Relaxed structures: amorphous SiO2/HfO2 with an oxide layer of 75% Na and 25% Ba

Each slab has the added oxide between SiO2 below and HfO2 above. Learned potentials melted, quenched and relaxed it. DFT then relaxed only its middle, for up to 12 steps.

A slab (Ba2Hf24Na6O101Si24), relaxed in r2SCAN:
157
Lattice="10.5 0 0 0 10.5 0 0 0 29" pbc="T T F"
O 10.183 8.895 5.392
O 0.717 1.18 5.615
O 10.373 3.712 5.741
O 9.416 6.224 5.663
O 7.665 4.291 6.012
O 4.187 0.811 6.11
Si 0.645 10.102 6.087
O 5.076 3.48 6.155
Si 9.2 7.764 6.158
O 7.568 8.087 6.211
O 2.205 9.547 6.243
O 2.51 2.918 6.292
Si 9.216 4.729 6.316
Si 0.905 2.618 6.417
O 4.89 8.663 6.565
Si 3.995 2.358 6.684
O 5.842 6.102 6.722
Si 6.223 4.49 6.76
Si 3.746 9.859 6.783
Si 6.169 7.696 7.02
O 10.27 10.38 7.42
O 9.73 7.758 7.692
O 9.373 4.705 7.947
O 0.59 2.769 8.037
O 4.166 2.169 8.304
O 6.368 3.982 8.288
Si 9.988 9.17 8.434
O 3.679 10.112 8.403
O 6.127 0.39 8.585
O 6.428 7.874 8.644
Si 10.389 3.931 8.959
Si 4.596 0.791 9.066
O 0.977 9.071 9.054
O 8.571 9.499 9.111
Si 7.485 0.164 9.519
O 8.235 1.593 9.588
O 1.243 4.658 9.61
Si 5.672 4.355 9.726
Na 0.258 6.752 9.656
O 4.046 4.288 9.911
O 8.597 6.638 10.005
Si 7.1 7.055 9.954
O 5.969 5.865 10.171
O 9.448 3.646 10.264
O 4.326 1.04 10.628
Si 1.442 9.342 10.605
O 1.737 0.429 10.686
Si 8.122 2.785 10.682
O 6.571 3.371 10.687
Si 2.561 4.329 10.66
O 7.017 10.428 11.049
O 2.612 8.41 11.064
O 2.385 2.815 11.237
O 6.66 7.908 11.298
Si 2.874 1.294 11.389
O 0.024 9.046 11.364
O 2.461 5.383 11.837
O 8.227 2.337 12.239
Si 7.016 9.23 12.173
Ba 4.229 7.279 12.351
Na 5.746 1.398 12.625
O 3.231 0.796 12.883
O 8.449 9.137 12.919
Si 10.076 9.346 12.915
O 10.47 0.412 13.179
Ba 10.498 5.901 13.177
O 5.81 9.461 13.168
O 8.319 4.724 13.473
Si 8.308 3.17 13.662
O 0.323 8.311 13.869
Na 5.524 4.599 14.151
Si 3.226 1.581 14.348
O 4.156 2.849 14.254
O 1.653 2.108 14.448
O 6.866 2.827 14.448
Si 0.2 1.346 14.483
O 9.566 2.515 14.462
Na 2.529 4.248 15.051
Na 5.805 9.791 15.273
O 4.173 5.883 15.422
O 3.675 0.497 15.494
Na 1.622 8.875 15.481
O 0.669 5.402 15.595
O 0.259 0.381 15.749
O 7.312 0.935 15.963
Si 6.746 2.44 16.041
O 7.429 3.679 16.893
O 5.41 2.215 17.06
Hf 3.974 6.115 17.292
O 2.18 7.242 17.305
Hf 0.663 5.801 17.421
O 5.854 7.201 17.399
O 9.211 9.477 17.433
O 2.213 9.819 17.444
O 2.084 1.828 17.497
O 5.699 10.02 17.543
Hf 3.842 0.58 17.582
O 9.126 6.526 17.564
Hf 0.444 0.404 17.741
O 9.246 1.598 17.663
Hf 7.696 0.22 17.817
O 2.554 4.696 17.855
Hf 7.252 5.706 17.901
O 5.306 4.824 18.218
O 0.181 4.142 18.548
Hf 2.025 3.106 18.949
Hf 5.822 3.088 18.945
Hf 9.138 3.002 19.03
Hf 9.243 8.147 18.973
Hf 2.212 8.441 19
Hf 5.634 8.506 19.007
O 0.417 9.478 19.238
O 3.912 9.691 19.224
O 3.976 2.083 19.289
O 7.581 4.281 19.341
O 7.487 9.37 19.317
O 7.339 1.673 19.356
O 0.506 6.962 19.413
O 3.943 7.112 19.369
O 0.449 1.781 19.505
O 7.403 6.926 19.483
O 2.192 2.908 21.102
O 5.691 2.905 21.103
O 9.197 2.91 21.104
O 2.19 8.157 21.101
O 5.694 8.154 21.098
O 9.202 8.16 21.102
O 2.192 0.38 21.302
O 5.691 0.378 21.296
O 9.194 0.38 21.301
O 2.188 5.63 21.299
O 5.69 5.628 21.295
O 9.191 5.63 21.295
Hf 0.443 1.495 21.588
Hf 3.941 1.494 21.587
Hf 7.441 1.492 21.588
Hf 0.44 6.747 21.585
Hf 3.939 6.742 21.581
Hf 7.44 6.742 21.583
Hf 2.187 4.157 22.688
Hf 5.688 4.156 22.687
Hf 9.191 4.159 22.688
Hf 2.192 9.406 22.687
Hf 5.691 9.404 22.685
Hf 9.194 9.408 22.689
O 0.443 0.056 23.117
O 3.943 0.051 23.112
O 7.44 0.052 23.113
O 0.441 2.866 23.061
O 3.939 2.861 23.06
O 7.437 2.861 23.059
O 0.437 5.308 23.114
O 3.94 5.302 23.109
O 7.439 5.303 23.11
O 0.441 8.114 23.061
O 3.942 8.109 23.054
O 7.442 8.111 23.054

A slab (Ba2Hf24Na6O101Si24), relaxed in r2SCAN:
157
Lattice="10.5 0 0 0 10.5 0 0 0 29" pbc="T T F"
O 1.71 0.561 5.414
O 2.025 3.406 5.541
O 2.77 6.049 5.804
O 9.518 6.581 5.794
O 8.828 3.955 5.853
O 4.935 7.755 5.917
O 2.35 8.626 5.922
O 10.242 9.147 5.888
Si 1.447 2 6.135
O 10.325 1.927 6.258
Si 1.227 9.735 6.257
O 7.623 1.511 6.362
Si 3.375 7.465 6.372
Si 2.111 4.739 6.518
O 7.717 8.217 6.468
Si 8.882 2.516 6.63
Si 9.522 5.212 6.636
Si 9.323 7.994 6.576
Si 6.15 8.318 6.888
O 0.576 4.932 7.016
O 5.924 9.937 6.981
Si 6.875 0.625 7.529
O 2.175 1.933 7.592
O 3.033 4.495 7.813
O 1.116 10.161 7.847
O 8.635 5.38 8.004
O 3.365 7.484 7.997
O 9.944 7.774 8.082
O 8.842 2.826 8.227
O 5.944 7.46 8.268
O 8.086 10.448 8.374
O 5.98 1.523 8.521
Si 1.67 0.915 8.744
Si 8.258 4.146 8.979
Na 0.598 3.664 9.111
Si 4.543 7.228 9.087
O 6.67 3.954 9.202
Si 3.552 4.419 9.332
O 3.009 0.391 9.508
O 4.311 3.032 9.546
O 4.484 5.692 9.604
O 0.677 1.597 9.739
Si 5.859 2.648 9.702
Si 9.641 7.84 9.667
Si 8.342 10.415 10.014
O 9.621 9.359 10.196
O 9.164 4.443 10.328
O 8.338 6.976 10.255
O 4.164 8.134 10.33
O 2.335 4.26 10.414
O 0.173 6.83 10.522
O 8.444 1.309 10.695
O 7.128 9.553 10.76
Si 9.349 5.933 11.042
Si 3.339 0.508 11.068
O 4.951 0.433 11.218
O 6.163 2.715 11.313
O 2.787 1.887 11.74
Si 2.66 3.531 11.885
Si 3.747 8.312 11.9
O 2.779 9.682 11.853
Si 6.043 9.915 11.867
Ba 10.405 1.779 12.207
O 4.134 4.119 12.316
O 5.256 8.629 12.483
Si 5.574 3.42 12.641
O 9.274 5.783 12.619
O 2.952 7.258 12.748
Na 0.846 8.414 12.733
O 1.59 3.912 12.964
O 6.596 0.137 13.242
O 6.456 4.582 13.322
O 5.244 2.33 13.806
O 10.259 10.259 13.818
O 8.842 2.907 13.958
Hf 8.325 4.674 14.014
Si 5.456 0.796 14.25
O 4.085 10.465 14.258
Ba 3.171 5.529 14.539
Na 8.351 0.839 14.552
O 1.284 8.655 15.246
Si 0.342 10.031 15.292
Hf 3.18 9.34 15.605
O 6.121 0.695 15.714
O 1.575 0.519 15.844
O 8.527 5.4 15.819
Na 6.436 8.572 15.836
O 4.204 7.749 15.866
O 9.566 10.227 16.344
O 3.824 10.27 17.316
O 3.379 5.15 17.393
O 7.456 7.316 17.476
Hf 5.468 1.052 17.634
O 7.273 2.162 17.604
O 3.733 2.321 17.567
O 0.286 4.685 17.608
Hf 9.038 6.059 17.607
Na 5.283 6.356 17.638
O 0.189 7.279 17.576
Hf 2.043 1.04 17.766
O 0.101 1.87 17.752
Hf 8.832 0.771 17.953
Hf 1.762 5.912 18.167
O 6.724 10.099 18.193
O 1.514 9.877 18.622
O 8.7 4.541 18.936
O 5.542 4.506 18.994
Hf 3.757 3.602 19.137
Hf 0.132 3.345 19.15
Hf 7.123 3.371 19.249
Hf 7.266 8.386 19.167
Hf 0.216 8.524 19.204
Na 3.679 8.807 19.172
O 9.093 9.77 19.168
O 5.42 1.967 19.572
O 1.967 2.079 19.565
O 1.932 4.542 19.569
O 8.995 7.212 19.625
O 1.885 7.302 19.623
O 5.583 7.515 19.624
O 8.934 2.056 19.657
O 0.214 3.24 21.289
O 3.72 3.236 21.295
O 7.22 3.244 21.3
O 0.219 8.486 21.285
O 3.729 8.485 21.29
O 7.236 8.492 21.294
O 0.222 0.712 21.479
O 3.727 0.709 21.482
O 7.225 0.713 21.49
O 0.224 5.958 21.487
O 3.725 5.957 21.491
O 7.224 5.964 21.497
Hf 1.973 1.825 21.768
Hf 5.475 1.828 21.781
Hf 8.973 1.832 21.774
Hf 1.974 7.071 21.772
Hf 5.475 7.076 21.779
Hf 8.977 7.079 21.776
Hf 0.221 4.487 22.879
Hf 3.721 4.487 22.883
Hf 7.222 4.493 22.887
Hf 0.225 9.74 22.869
Hf 3.727 9.739 22.873
Hf 7.23 9.741 22.879
O 1.966 3.191 23.244
O 1.975 8.443 23.238
O 5.48 8.444 23.249
O 1.976 0.385 23.294
O 5.475 0.385 23.303
O 8.978 0.391 23.301
O 5.468 3.194 23.256
O 8.973 3.198 23.252
O 1.972 5.634 23.306
O 5.469 5.637 23.311
O 8.975 5.642 23.308
O 8.985 8.447 23.251

A slab (Ba2Hf24Na6O101Si24), relaxed in r2SCAN:
157
Lattice="10.5 0 0 0 10.5 0 0 0 29" pbc="T T F"
O 8.546 9.016 5.354
O 9.991 1.163 5.551
O 8.214 6.169 5.584
O 1.482 3.083 5.98
O 9.409 3.753 5.997
Si 7.879 7.685 6.118
Si 9.007 10.452 6.106
O 6.736 4.058 6.18
O 7.59 0.715 6.323
Si 10.462 2.546 6.34
O 2.165 5.665 6.263
O 6.249 7.796 6.273
Si 8.198 4.75 6.427
O 4.088 3.887 6.6
O 3.49 7.952 6.567
Si 2.477 4.132 6.748
O 5.176 10.099 6.789
Si 4.969 8.501 7.011
Si 5.566 3.624 7.228
Si 2.273 7.023 7.161
O 0.841 7.789 7.21
Si 6.334 0.602 7.341
O 9.816 9.944 7.431
O 5.664 2.043 7.541
O 8.616 7.689 7.555
O 10.492 2.224 7.923
Si 10.016 8.405 7.932
O 8.33 4.993 8.044
O 2.137 4.033 8.332
O 5.89 4.426 8.627
O 4.992 8.235 8.6
O 6.987 0.029 8.706
O 2.608 6.528 8.686
O 2.592 8.984 9.194
Si 7.31 4.896 9.308
Si 10.396 1.601 9.426
Si 1.941 5.21 9.445
O 10.432 8.522 9.484
O 1.011 0.459 9.679
O 0.365 5.306 9.838
Si 3.989 8.389 9.824
O 8.961 1.049 9.864
Si 1.22 9.39 9.984
Si 7.536 0.376 10.213
O 8.38 4.001 10.21
O 0.249 2.812 10.438
O 6.922 6.042 10.371
O 4.298 6.919 10.388
Si 9.942 4.197 10.677
O 2.799 4.945 10.841
Na 4.362 2.999 10.862
O 7.663 9.482 11.007
O 6.612 1.388 11.1
O 4.075 9.245 11.213
O 1.45 9.005 11.527
Si 3.741 6.084 11.604
Si 6.581 6.097 11.986
O 10.017 4.563 12.23
O 5.076 5.38 12.21
Si 2.91 8.828 12.305
O 4.35 1.576 12.456
O 6.525 7.624 12.481
Si 5.88 1.24 12.639
O 2.963 7.14 12.558
Si 7.358 9.067 12.585
O 7.587 5.223 12.868
O 6.284 10.208 13.132
Si 9.021 4.711 13.527
O 8.662 8.983 13.463
O 2.805 9.579 13.645
O 6.521 2.303 13.692
Na 2.596 1.283 13.839
O 8.833 3.251 14.247
Ba 0.407 7.937 14.318
O 9.573 5.766 14.563
Si 7.406 2.793 15.005
Na 7.3 6.325 15.335
Na 8.037 9.978 15.422
O 6.861 4.128 15.709
Ba 4.348 9.512 15.722
O 2.886 1.307 16.031
O 7.443 1.518 15.982
O 6.755 8.289 16.048
Na 4.661 3.02 16.089
O 1.914 8.349 16.165
Na 9.864 4.467 16.415
O 0.856 3.097 17.732
O 0.728 6.217 17.819
O 5.994 6.312 17.835
O 8.5 6.361 17.762
O 8.481 9.921 17.818
O 5.872 10.141 17.794
Hf 2.231 1.425 17.856
O 6.029 2.901 17.925
O 8.606 3.05 17.915
O 3.379 3.164 17.937
O 3.283 6.31 17.911
Hf 7.113 8.146 17.935
Hf 2.041 7.954 18.038
O 3.039 9.905 18.045
Hf 7.186 1.208 18.139
Hf 7.152 4.656 18.218
Hf 1.974 4.695 18.423
O 0.439 0.93 18.94
O 0.413 8.341 19.163
Hf 9.935 2.85 19.339
Hf 9.775 6.419 19.342
Hf 4.658 6.44 19.424
Hf 9.674 9.905 19.43
Hf 4.562 9.972 19.42
Hf 4.692 2.922 19.499
O 5.706 8.233 19.459
O 5.793 1.177 19.733
O 5.775 4.676 19.723
O 8.503 1.21 19.838
O 3.227 1.299 19.784
O 0.471 4.628 19.764
O 8.453 4.755 19.844
O 8.467 8.127 19.84
O 3.228 8.106 19.873
O 3.252 4.711 19.965
O 4.379 2.938 21.535
O 9.629 2.939 21.542
O 4.381 6.436 21.534
O 9.631 6.435 21.541
O 4.38 9.934 21.533
O 9.632 9.936 21.542
O 1.851 2.94 21.73
O 7.103 2.942 21.733
O 1.853 6.44 21.732
O 7.105 6.442 21.735
O 1.852 9.941 21.733
O 7.104 9.943 21.733
Hf 2.966 1.192 22.018
Hf 8.218 1.192 22.025
Hf 2.967 4.69 22.018
Hf 8.219 4.691 22.027
Hf 2.968 8.19 22.019
Hf 8.22 8.192 22.026
Hf 0.384 2.94 23.124
Hf 5.631 2.94 23.119
Hf 0.384 6.44 23.124
Hf 5.631 6.44 23.12
Hf 0.384 9.94 23.125
Hf 5.631 9.94 23.119
O 1.53 1.191 23.546
O 4.337 1.189 23.489
O 6.778 1.191 23.547
O 9.588 1.192 23.498
O 1.531 4.689 23.545
O 4.338 4.692 23.49
O 6.778 4.69 23.547
O 9.589 4.692 23.5
O 1.53 8.191 23.545
O 4.338 8.188 23.491
O 6.778 8.193 23.546
O 9.59 8.188 23.499

A slab (Ba2Hf24Na6O101Si24), relaxed in r2SCAN:
157
Lattice="10.5 0 0 0 10.5 0 0 0 29" pbc="T T F"
O 1.194 2.421 5.45
O 9.444 0.815 5.81
O 1.853 4.984 5.833
O 3.773 2.955 5.875
O 1.628 7.661 5.928
O 5.391 8.342 6.084
O 7.312 9.922 6.109
O 5.031 0.62 6.224
Si 2.246 3.444 6.168
O 3.962 6.274 6.154
O 1.341 10.381 6.229
Si 0.433 1.247 6.272
O 9.752 8.802 6.399
Si 2.404 6.354 6.523
O 6.418 5.698 6.655
Si 0.856 8.887 6.666
Si 5.823 9.786 6.698
Si 8.786 10.09 6.662
Si 4.861 2.137 6.782
O 6.269 3.005 6.794
Si 5.295 6.881 6.798
Si 6.443 4.4 7.647
O 0.125 1.775 7.775
O 2.088 3.343 7.767
O 2.34 6.485 8.152
O 4.353 1.982 8.334
O 1.108 8.76 8.264
O 5.719 9.681 8.326
O 8.699 10.322 8.277
O 5.27 7.155 8.4
Na 8.468 2.136 8.546
O 5.158 4.375 8.643
O 7.704 4.504 8.678
Si 0.986 2.712 8.755
Si 1.553 7.498 9.165
Si 5.941 8.342 9.255
O 0.121 3.906 9.403
Si 4.635 3.07 9.514
O 7.505 8.346 9.688
O 0.371 6.585 9.768
Si 8.385 9.761 9.787
O 1.45 1.712 9.918
O 3.283 3.66 10.142
O 2.576 8.002 10.288
O 7.42 0.423 10.363
Si 7.722 4.461 10.392
O 9.807 9.526 10.427
Si 0.099 5.154 10.45
O 5.558 2.284 10.613
O 5.045 8.672 10.569
O 8.037 2.883 10.658
O 9.049 5.238 10.94
O 3.045 0.029 11.093
O 6.349 4.926 11.059
Si 3.523 8.963 11.182
Si 7.007 1.737 11.263
Si 1.863 1.126 11.398
Si 2.716 3.976 11.624
O 1.256 4.782 11.554
O 0.567 0.524 12.131
Si 10.204 9.566 12.068
O 2.441 2.463 12.227
Na 6.745 8.259 12.207
O 3.753 5.009 12.293
O 0.658 8.38 12.401
Si 5.483 5.063 12.582
O 3.633 8.549 12.727
O 8.712 9.619 12.7
O 7.193 1.515 12.808
O 5.959 6.457 13.109
O 5.638 3.768 13.455
O 5.833 9.83 13.555
Na 4.909 1.713 13.719
Ba 1.719 6.824 13.963
Si 4.354 9.362 14.02
Hf 7.688 10.441 14.341
O 3.458 0.101 14.452
Na 7.835 6.547 14.482
Na 7.417 3.287 14.648
O 9.988 7.27 15.047
O 4.511 8.192 15.136
O 9.491 10.319 15.211
O 7.399 8.668 15.617
O 7.144 1.309 15.691
Na 4.594 4.951 15.692
O 7.079 5.081 15.895
Hf 9.477 8.642 16.223
Ba 2.04 1.069 16.402
O 2.641 6.248 16.413
Hf 5.658 8.251 16.729
O 3.269 3.413 17.027
O 0.784 9.338 17.268
O 0.556 3.103 17.373
O 5.748 2.963 17.581
O 0.53 6.344 17.623
O 3.781 8.943 17.613
O 6.104 10.015 17.626
Hf 7.083 1.4 17.701
Hf 6.876 4.734 17.737
O 5.441 6.466 17.656
Hf 2.148 7.676 17.722
Hf 1.857 4.617 17.795
O 8.191 3.151 18.152
O 9.003 8.365 18.264
O 8.89 0.743 18.379
O 3.426 1.031 18.717
O 8.086 5.838 18.767
Hf 4.202 2.881 18.92
Hf 9.967 2.74 18.969
O 3.221 6.663 19.036
Hf 10.208 9.86 19.041
Hf 9.794 6.537 19.131
Hf 4.685 10.056 19.104
Si 4.811 6.474 19.344
O 2.793 4.118 19.423
O 5.928 1.17 19.548
O 0.225 4.614 19.515
O 5.496 4.909 19.517
O 0.635 1.118 19.558
O 5.516 8.002 19.6
O 0.782 8.13 19.599
O 4.622 2.881 21.209
O 9.872 2.883 21.207
O 4.621 6.384 21.208
O 9.871 6.385 21.206
O 4.621 9.882 21.206
O 9.871 9.885 21.206
O 1.9 2.876 21.404
O 7.15 2.877 21.404
O 1.9 6.374 21.403
O 7.15 6.375 21.405
O 1.9 9.876 21.403
O 7.149 9.876 21.403
Hf 0.786 1.126 21.692
Hf 6.037 1.125 21.691
Hf 0.787 4.625 21.691
Hf 6.037 4.627 21.693
Hf 0.787 8.126 21.69
Hf 6.037 8.126 21.692
Hf 3.373 2.875 22.794
Hf 8.623 2.876 22.793
Hf 3.372 6.375 22.793
Hf 8.623 6.376 22.791
Hf 3.373 9.874 22.791
Hf 8.623 9.876 22.792
O 2.228 1.125 23.218
O 4.668 1.127 23.164
O 7.478 1.126 23.216
O 9.918 1.13 23.165
O 2.227 4.624 23.218
O 4.668 4.63 23.164
O 7.477 4.625 23.22
O 9.918 4.631 23.162
O 2.227 8.124 23.216
O 4.668 8.13 23.165
O 7.478 8.126 23.217
O 9.918 8.131 23.162

A slab (Ba2Hf24Na6O101Si24), relaxed in r2SCAN:
157
Lattice="10.5 0 0 0 10.5 0 0 0 29" pbc="T T F"
O 4.05 3.231 5.46
O 6.595 4.036 5.532
O 1.349 4.02 5.712
O 7.47 6.649 5.723
O 6.12 1.372 5.869
O 3.249 5.728 5.943
O 5.039 7.69 5.878
Si 5.555 2.891 6.044
O 9.084 4.483 6.131
O 6.96 9.418 6.08
Si 2.902 4.169 6.192
Si 7.578 5.099 6.297
Si 6.583 7.89 6.359
O 8.576 0.774 6.551
Si 0.034 3.964 6.697
Si 3.808 7.034 6.707
Si 7.029 0.372 6.805
O 2.605 8.134 6.816
O 0.534 10.145 7.049
O 0.008 2.388 7.084
Si 9.966 0.881 7.361
O 5.448 2.96 7.651
Si 1.488 8.949 7.702
O 2.979 3.756 7.784
O 6.995 5.216 7.832
O 0.316 5.029 7.888
O 6.71 7.757 7.983
O 4.504 6.445 8.081
O 0.514 7.755 8.258
O 6.599 0.377 8.43
Si 4.164 3.02 8.608
Si 6.077 6.374 8.55
O 2.411 9.719 8.788
O 9.461 0.794 8.891
Si 0.559 6.25 8.899
O 3.743 1.508 9.016
Na 8.784 4.181 9.236
O 9.48 6.401 9.503
Si 2.722 0.485 9.77
Si 6.876 10.072 9.891
O 4.489 3.812 9.996
O 1.564 6.064 10.122
O 6.163 6.225 10.091
O 1.313 1.125 10.163
O 8.082 8.865 10.197
O 5.475 9.291 10.235
Si 10.194 1.408 10.297
O 10.044 2.963 10.473
Si 8.992 7.515 10.641
O 7.107 0.99 10.715
O 7.339 3.893 10.877
O 2.945 8.046 10.964
O 3.43 0.006 11.162
Si 6.853 5.426 11.31
O 0.002 7.924 11.264
Si 4.212 9.062 11.298
Si 1.593 7.211 11.369
O 9.655 0.523 11.566
Si 7.054 2.385 11.57
O 8.113 6.439 11.59
Si 4.545 3.805 11.664
Na 1.068 4.255 11.86
O 5.508 2.509 12.076
O 5.528 5.093 12.196
O 3.185 3.811 12.42
O 4.893 8.601 12.665
O 8.116 2.272 12.775
O 1.647 6.561 12.793
Si 8.837 0.787 13.005
O 7.507 10.365 13.277
Na 1.507 1.16 13.362
Na 3.776 5.867 13.852
O 7.738 7.648 13.945
Hf 6.318 8.999 14.049
O 9.912 0.638 14.139
Na 5.229 1.806 14.288
Ba 0.057 8.174 14.279
O 2.062 9.77 14.521
O 4.722 10.088 15.09
O 3.048 1.637 15.195
O 5.703 5.619 15.309
O 9.597 5.975 15.363
Si 3.15 10.466 15.433
O 1.087 3.472 15.602
Hf 7.566 6.541 15.669
O 6.346 8.295 15.944
O 6.263 2.449 16.076
Na 10.08 0.849 16.31
Si 2.275 2.614 16.331
Hf 9.83 4.261 16.404
O 7.735 4.673 16.578
Hf 5.796 4.266 16.759
O 3.089 10.065 17.033
O 3.452 3.482 17.113
Hf 4.985 9.033 17.215
O 1.552 1.543 17.279
O 9 2.631 17.343
O 3.643 7.455 17.264
O 8.301 0.02 17.444
O 8.207 7.113 17.482
Hf 6.959 1.524 17.726
O 5.561 0.233 17.978
O 0.089 4.524 18.175
O 0.336 9.465 18.347
O 5.546 5.587 18.439
O 5.778 3.021 18.606
Hf 1.938 0.117 18.733
O 5.609 8.101 18.95
Hf 7.218 6.742 19.086
Hf 3.957 6.93 19.088
Ba 0.288 6.954 19.089
Hf 9.649 3.022 19.242
Hf 3.956 3.33 19.209
Hf 9.188 10.254 19.158
O 0.209 1.343 19.41
O 8.104 1.61 19.627
O 2.997 1.658 19.65
O 3.007 5.111 19.639
O 2.723 8.594 19.628
O 8.231 5.095 19.707
O 8.308 8.5 19.727
O 4.232 3.332 21.34
O 9.482 3.333 21.335
O 4.23 6.83 21.334
O 9.479 6.831 21.328
O 4.235 10.336 21.339
O 9.483 10.336 21.332
O 1.702 3.333 21.534
O 6.951 3.33 21.532
O 1.698 6.833 21.523
O 6.95 6.832 21.522
O 1.705 10.335 21.533
O 6.952 10.331 21.53
Hf 2.819 1.585 21.824
Hf 8.067 1.582 21.817
Hf 2.816 5.084 21.817
Hf 8.066 5.082 21.811
Hf 2.816 8.582 21.815
Hf 8.066 8.581 21.809
Hf 0.227 3.333 22.923
Hf 5.479 3.331 22.925
Hf 0.227 6.832 22.915
Hf 5.479 6.83 22.918
Hf 0.229 10.331 22.92
Hf 5.48 10.329 22.924
O 1.372 1.583 23.347
O 4.181 1.585 23.303
O 6.624 1.579 23.344
O 9.43 1.584 23.295
O 1.371 5.085 23.341
O 4.18 5.085 23.295
O 6.624 5.083 23.339
O 9.428 5.087 23.291
O 1.373 8.579 23.34
O 4.182 8.58 23.29
O 6.625 8.578 23.34
O 9.431 8.583 23.285

A slab (Ba2Hf24Na6O101Si24), relaxed in r2SCAN:
157
Lattice="10.5 0 0 0 10.5 0 0 0 28" pbc="T T F"
O 5.556 5.339 5.056
O 2.915 6.08 5.083
O 3.831 10.454 5.096
O 4.749 7.971 5.177
O 6.627 9.704 5.2
O 1.243 9.675 5.331
O 7.293 3.114 5.609
Si 4.431 6.442 5.562
O 9.223 9.119 5.599
Si 5.069 9.499 5.636
O 1.045 4.351 5.717
O 0.517 7.113 5.715
Si 2.395 0.167 5.894
O 1.891 1.73 5.949
O 9.864 2.401 6.02
Si 1.555 5.878 5.973
Si 6.113 4.17 6.055
Si 0.204 8.68 6.107
Si 7.862 9.688 6.277
Si 0.844 2.901 6.454
O 4.822 3.277 6.527
Si 8.362 2.306 6.586
O 8.015 0.734 6.765
O 4.457 6.346 7.176
O 5.171 9.845 7.235
O 6.718 4.893 7.394
O 2.683 10.059 7.381
O 7.599 8.615 7.492
O 1.917 5.953 7.554
O 0.293 8.938 7.714
Si 4.509 2.993 8.107
O 8.348 3.036 8.057
O 0.941 3.118 8.067
Si 3.371 5.82 8.239
Si 4.021 10.445 8.216
O 3.85 1.557 8.306
Si 7.117 3.914 8.637
O 3.652 4.265 8.656
O 5.878 2.938 8.993
Si 8.086 8.293 9.024
O 8.627 6.753 9.147
Si 0.356 9.023 9.314
Si 0.176 3.136 9.5
O 9.703 1.803 9.631
O 3.373 6.671 9.604
O 9.283 9.212 9.63
O 4.166 9.823 9.66
O 10.105 4.601 9.905
O 1.07 10.364 9.914
O 7.528 4.587 10.008
O 0.984 7.701 9.974
O 6.912 8.639 10.063
Si 8.812 5.577 10.261
Si 0.257 1.061 10.654
O 1.134 2.499 10.743
Si 2.309 7.135 10.768
Si 3.981 9.66 11.263
O 7.321 0.594 11.462
O 2.927 8.46 11.52
Si 6.903 9.461 11.47
Na 6.695 2.833 11.56
O 8.708 6.05 11.769
O 2.044 6.065 11.898
O 5.387 9.179 11.912
O 3.544 0.535 11.957
O 10.041 0.544 11.979
O 8.12 9.16 12.529
Si 8.538 0.281 12.631
O 6.456 4.726 12.726
Na 4.334 5.3 12.887
Si 7.868 5.38 13.123
Ba 0.828 4.109 13.331
O 8.887 4.248 13.648
Na 2.027 7.865 13.628
Hf 3.615 0.841 13.932
O 8.479 1 14.009
O 5.558 0.18 14.232
O 3.019 2.647 14.191
O 7.699 6.614 14.185
O 2.147 10.16 14.419
O 3.124 5.317 14.82
O 4.32 8.373 14.864
Si 5.252 9.606 15.406
Ba 7.453 2.93 15.536
Na 9.614 10.417 15.617
O 1.889 7.606 15.932
Hf 2.987 3.653 16.042
O 0.942 3.179 16.058
Hf 3.742 6.718 16.123
Hf 7.697 7.053 16.111
O 4.16 0.157 16.225
Hf 2.408 9.462 16.3
O 4.796 2.934 16.362
O 6.343 8.948 16.404
O 5.794 6.12 16.539
O 8.895 5.524 16.587
O 9.107 8.455 16.574
O 1.041 0.099 17.065
O 9.13 1.642 17.183
O 3.453 5.201 17.474
O 3.8 8.363 17.513
Hf 0.603 2.003 17.596
O 6.542 1.57 17.685
O 2.631 2.366 17.819
Hf 4.611 1.665 18
O 7.486 7.226 18.319
O 7.348 4.21 18.377
Hf 5.554 5.095 18.369
Hf 9.068 5.131 18.474
Hf 5.717 8.634 18.471
Hf 9.076 8.603 18.52
O 7.439 9.826 18.727
Hf 8.072 1.205 18.812
O 10.192 3.467 18.953
O 4.771 3.38 19.126
O 10.062 6.864 19.086
Na 2.314 7.6 19.11
O 4.79 10.363 19.064
O 9.823 10.436 19.137
Na 2.397 4.168 19.215
O 4.956 6.839 19.177
O 1.024 1.605 20.738
O 6.274 1.605 20.736
O 1.025 5.105 20.741
O 6.275 5.106 20.738
O 1.028 8.6 20.743
O 6.276 8.603 20.739
O 3.748 1.613 20.932
O 8.997 1.604 20.93
O 3.746 5.115 20.934
O 8.998 5.108 20.934
O 3.748 8.61 20.934
O 8.999 8.604 20.934
Hf 4.862 3.363 21.22
Hf 10.113 3.356 21.221
Hf 4.865 6.862 21.223
Hf 10.117 6.856 21.226
Hf 4.863 10.361 21.22
Hf 10.113 10.355 21.221
Hf 2.277 1.611 22.322
Hf 7.525 1.604 22.321
Hf 2.277 5.111 22.326
Hf 7.528 5.105 22.323
Hf 2.28 8.609 22.327
Hf 7.528 8.604 22.323
O 0.981 3.361 22.696
O 3.423 3.363 22.746
O 6.231 3.359 22.695
O 8.672 3.353 22.744
O 0.986 6.856 22.701
O 6.236 6.857 22.697
O 0.982 10.361 22.696
O 3.423 10.362 22.745
O 6.23 10.359 22.695
O 8.672 10.355 22.745
O 3.429 6.863 22.753
O 8.677 6.857 22.751
